Relaxed structures: Ibam SiS2(010) on I-42d CuInS2(110)

4 cells of SiS2(010) on 3 of CuInS2(110), with [001] along [001]; the film is strained by +4.5% and +0.5% in the plane and −3.9% along its normal. The learned potential PET-MAD placed the film on the substrate, for up to three pairs of terminations. DFT then relaxed up to 6 Å on each side of the interface, with the rest of the substrate held and the rest of the film rigid, and the same atoms of each slab alone.

The interface (36 Cu, 36 In, 136 S and 32 Si atoms), relaxed in r2SCAN+rVV10:
240
Lattice="-9.0945 6.3681 0 -2.1414 -12.7362 0 0 0 53.76" pbc="T T F"
S -10.19 -2.599 6.511
S -3.413 -2.599 6.511
S -5.731 3.769 6.511
S -3.217 -11.893 6.635
S -5.534 -5.525 6.635
S -7.852 0.843 6.635
In -7.569 -6.739 7.243
In -9.886 -0.371 7.243
In -3.109 -0.371 7.243
Cu -2.995 -9.752 7.311
Cu -5.313 -3.384 7.311
Cu -7.631 2.984 7.311
Cu -6.86 -9.424 8.493
Cu -9.178 -3.056 8.493
Cu -2.401 -3.056 8.493
S -4.576 -8.82 8.58
S -6.894 -2.452 8.58
S -9.212 3.916 8.58
In -11.169 -6.338 8.66
In -4.392 -6.338 8.66
In -6.71 0.03 8.66
S -8.906 -5.392 8.8
S -2.13 -5.392 8.8
S -4.447 0.976 8.8
S -7.78 -8.672 10.486
S -10.098 -2.304 10.486
S -3.321 -2.304 10.486
In -3.325 -9.557 10.595
Cu -7.829 -6.369 10.595
In -5.642 -3.189 10.595
Cu -10.147 -0.001 10.595
Cu -3.37 -0.001 10.595
In -7.96 3.179 10.595
S -5.645 -5.664 10.72
S -7.963 0.704 10.72
S -1.186 0.704 10.72
S -9.049 -5.665 12.432
S -2.272 -5.665 12.432
S -4.59 0.704 12.432
Cu -4.459 -6.368 12.545
In -9.006 -3.184 12.545
In -2.229 -3.184 12.545
Cu -6.777 0 12.545
Cu 0 0 12.545
In -4.547 3.184 12.545
S -4.372 -8.664 12.658
S -6.69 -2.296 12.658
S -9.008 4.072 12.658
S -3.213 -11.848 14.375
S -5.531 -5.48 14.375
S -7.849 0.888 14.375
Cu -3.3 -9.552 14.488
In -7.847 -6.368 14.488
In -1.071 -6.368 14.488
Cu -5.618 -3.184 14.488
In -3.388 0 14.488
Cu -7.936 3.184 14.488
S -10.208 -2.481 14.601
S -3.431 -2.48 14.601
S -5.749 3.888 14.601
S -4.502 -8.849 16.319
S -6.819 -2.481 16.319
S -9.137 3.888 16.319
In -4.459 -6.368 16.432
Cu -9.006 -3.184 16.432
Cu -2.229 -3.184 16.432
In -6.777 0 16.432
In 0 0 16.432
Cu -4.547 3.184 16.432
S -8.919 -5.48 16.544
S -2.143 -5.48 16.544
S -4.46 0.888 16.544
S -7.761 -8.664 18.262
S -10.078 -2.296 18.262
S -3.302 -2.296 18.262
In -3.3 -9.552 18.375
Cu -7.847 -6.368 18.375
Cu -1.071 -6.368 18.375
In -5.618 -3.184 18.375
Cu -3.388 0 18.375
In -7.936 3.184 18.375
S -5.661 -5.665 18.488
S -7.978 0.704 18.488
S -1.202 0.704 18.488
S -9.049 -5.665 20.206
S -2.272 -5.665 20.206
S -4.59 0.704 20.206
Cu -4.459 -6.368 20.319
In -9.006 -3.184 20.319
In -2.229 -3.184 20.319
Cu -6.777 0 20.319
Cu 0 0 20.319
In -4.547 3.184 20.319
S -4.372 -8.664 20.431
S -6.69 -2.296 20.431
S -9.008 4.072 20.431
S -3.213 -11.848 22.149
S -5.531 -5.48 22.149
S -7.849 0.888 22.149
Cu -3.3 -9.552 22.262
In -7.847 -6.368 22.262
In -1.071 -6.368 22.262
Cu -5.618 -3.184 22.262
In -3.388 0 22.262
Cu -7.936 3.184 22.262
S -10.208 -2.481 22.375
S -3.431 -2.48 22.375
S -5.749 3.888 22.375
S -4.494 -8.833 24.069
S -6.797 -2.486 24.107
S -9.145 3.875 24.076
Cu -6.67 -9.562 24.19
In -4.469 -6.353 24.211
Cu -8.997 -3.151 24.219
Cu -2.251 -3.175 24.236
In -6.803 -0.008 24.208
In -0.003 -0.018 24.19
S -8.934 -5.462 24.307
S -2.145 -5.483 24.342
S -4.482 0.88 24.317
S -7.752 -8.592 25.97
S -10.051 -2.22 26.045
In -3.227 -9.549 26.085
S -3.302 -2.232 26.06
In -7.886 3.206 26.119
Cu -7.924 -6.298 26.221
S -5.709 -5.623 26.245
In -5.599 -3.136 26.203
S -8.053 0.726 26.239
S -1.287 0.719 26.192
Cu -1.229 -6.265 26.345
Cu -3.533 0.091 26.282
Cu -4.144 -6.526 27.536
Cu -8.833 6.174 27.482
Cu -6.495 -0.182 27.555
In -1.962 -3.531 27.67
In -4.324 2.921 27.659
In -8.802 -3.491 27.751
S -4.346 -8.694 28.101
S -9.014 -5.827 28.135
S -4.561 0.632 28.216
S -8.987 4.053 28.158
S -2.236 -5.792 28.324
S -6.717 -2.303 28.256
S -2.197 -10.534 30.014
S -6.808 -7.483 30.025
S -0.76 -3.561 31.224
S -5.299 -0.387 31.244
S -3.455 -7.429 31.34
S -7.944 -4.308 31.303
S -4.334 -3.844 31.341
S -8.881 -0.671 31.338
Si -3.179 -9.51 31.624
Si -5.481 -8.003 31.631
Si -7.789 -6.413 31.602
Si -9.998 -4.767 31.615
S -5.21 -10.093 31.95
S -9.839 -6.869 31.955
Si -2.506 -3.654 32.437
Si -4.789 -2.061 32.442
Si -7.052 -0.478 32.435
Si -9.331 1.121 32.415
S -1.837 -10.046 33.196
S -6.46 -6.93 33.191
S -7.478 1.355 33.446
S -2.93 -1.836 33.47
S -1.969 -5.317 33.658
S -6.536 -2.145 33.666
S -3.705 -7.784 35.782
S -8.252 -4.6 35.782
S -4.615 -4.248 35.784
S -9.163 -1.064 35.784
S -4.908 0.176 35.782
S -1.271 0.528 35.784
S -9.455 3.36 35.782
S -5.818 3.712 35.784
Si -1.887 -7.608 36.885
Si -4.162 -6.018 36.887
Si -6.434 -4.424 36.885
Si -8.71 -2.834 36.887
Si -0.818 -1.242 36.887
Si -3.09 0.352 36.885
Si -5.365 1.942 36.887
Si -7.637 3.536 36.885
S -5.981 -6.193 37.986
S -2.346 -5.843 37.992
S -10.529 -3.009 37.986
S -6.894 -2.659 37.992
S -2.637 -1.417 37.986
S -7.184 1.767 37.986
S -3.549 2.118 37.992
S -8.096 5.302 37.992
S -3.103 -11.764 40.346
S -7.651 -8.58 40.346
S -4.014 -8.228 40.348
S -8.561 -5.044 40.348
S -4.306 -3.804 40.346
S -0.67 -3.452 40.348
S -8.854 -0.62 40.346
S -5.217 -0.268 40.348
Si -5.832 -8.404 41.449
Si -10.38 -5.22 41.449
Si -2.488 -3.628 41.449
Si -7.035 -0.444 41.449
Si -3.561 -9.998 41.45
Si -8.108 -6.814 41.45
Si -4.764 -2.038 41.45
Si -9.311 1.146 41.45
S -5.38 -10.173 42.55
S -9.927 -6.989 42.55
S -2.036 -5.397 42.55
S -6.583 -2.213 42.55
S -1.745 -9.823 42.555
S -6.292 -6.639 42.555
S -2.948 -1.863 42.555
S -7.495 1.321 42.555
S -3.698 -7.775 44.988
S -8.245 -4.59 44.988
S -4.628 -4.265 44.99
S -9.176 -1.081 44.99
S -4.901 0.186 44.988
S -1.284 0.511 44.99
S -9.448 3.37 44.988
S -5.832 3.695 44.99
Si -1.89 -7.612 46.11
Si -4.165 -6.021 46.111
Si -6.438 -4.428 46.11
Si -8.712 -2.837 46.111
Si -0.821 -1.245 46.111
Si -3.093 0.348 46.11
Si -5.368 1.939 46.111
Si -7.641 3.532 46.11
S -5.967 -6.172 47.245
S -10.514 -2.988 47.245
S -2.623 -1.396 47.245
S -7.17 1.788 47.245
S -2.367 -5.872 47.251
S -6.914 -2.688 47.251
S -3.57 2.088 47.251
S -8.117 5.272 47.251

The strained slab of Ibam SiS2(010) alone (64 S and 32 Si atoms), relaxed in r2SCAN+rVV10:
96
Lattice="-9.0945 6.3681 0 -2.1414 -12.7362 0 0 0 30.24" pbc="T T F"
S -3.1 -11.724 7.047
S -7.647 -8.54 7.046
S -4.047 -8.239 7.041
S -8.594 -5.054 7.042
S -0.706 -3.469 7.035
S -5.253 -0.284 7.036
S -4.306 -3.77 7.05
S -8.853 -0.585 7.05
Si -3.571 -9.979 8.182
Si -5.845 -8.388 8.181
Si -8.118 -6.796 8.182
Si -10.392 -5.204 8.181
Si -2.502 -3.614 8.181
Si -4.775 -2.022 8.181
Si -7.049 -0.43 8.181
Si -9.322 1.163 8.181
S -5.379 -10.143 9.303
S -1.762 -9.818 9.305
S -9.925 -6.959 9.303
S -6.31 -6.634 9.304
S -2.034 -5.365 9.307
S -6.58 -2.181 9.307
S -2.964 -1.856 9.3
S -7.511 1.328 9.3
S -3.715 -7.766 11.736
S -8.262 -4.582 11.736
S -4.626 -4.23 11.738
S -9.173 -1.045 11.738
S -4.918 0.194 11.736
S -1.282 0.546 11.738
S -9.465 3.378 11.736
S -5.829 3.731 11.738
Si -1.897 -7.59 12.839
Si -4.173 -6 12.84
Si -6.444 -4.405 12.839
Si -8.72 -2.816 12.84
Si -0.828 -1.224 12.84
Si -3.1 0.371 12.839
Si -5.376 1.96 12.84
Si -7.647 3.555 12.839
S -5.992 -6.175 13.94
S -2.357 -5.824 13.945
S -10.539 -2.991 13.94
S -6.904 -2.64 13.945
S -2.648 -1.399 13.94
S -7.195 1.785 13.94
S -3.56 2.136 13.945
S -8.107 5.32 13.945
S -3.114 -11.746 16.299
S -7.661 -8.562 16.299
S -4.024 -8.21 16.301
S -8.572 -5.026 16.301
S -4.317 -3.786 16.299
S -0.68 -3.434 16.301
S -8.864 -0.602 16.299
S -5.227 -0.249 16.301
Si -3.571 -9.98 17.403
Si -5.843 -8.386 17.402
Si -8.119 -6.796 17.403
Si -10.39 -5.202 17.402
Si -2.499 -3.609 17.402
Si -4.774 -2.02 17.403
Si -7.046 -0.425 17.402
Si -9.321 1.164 17.403
S -5.39 -10.155 18.503
S -1.755 -9.804 18.509
S -9.938 -6.971 18.503
S -6.302 -6.62 18.509
S -2.046 -5.379 18.503
S -6.593 -2.195 18.503
S -2.958 -1.844 18.509
S -7.505 1.34 18.509
S -3.708 -7.756 20.942
S -8.255 -4.572 20.942
S -4.639 -4.247 20.943
S -9.186 -1.063 20.943
S -4.911 0.204 20.942
S -1.295 0.529 20.943
S -9.458 3.388 20.942
S -5.842 3.713 20.943
Si -1.901 -7.593 22.064
Si -4.175 -6.003 22.064
Si -6.448 -4.409 22.064
Si -8.723 -2.819 22.064
Si -0.831 -1.227 22.064
Si -3.104 0.367 22.064
Si -5.378 1.957 22.064
Si -7.651 3.551 22.064
S -5.977 -6.154 23.198
S -2.377 -5.854 23.205
S -10.524 -2.97 23.198
S -6.925 -2.67 23.205
S -2.633 -1.378 23.198
S -7.18 1.806 23.198
S -3.58 2.107 23.205
S -8.127 5.291 23.205
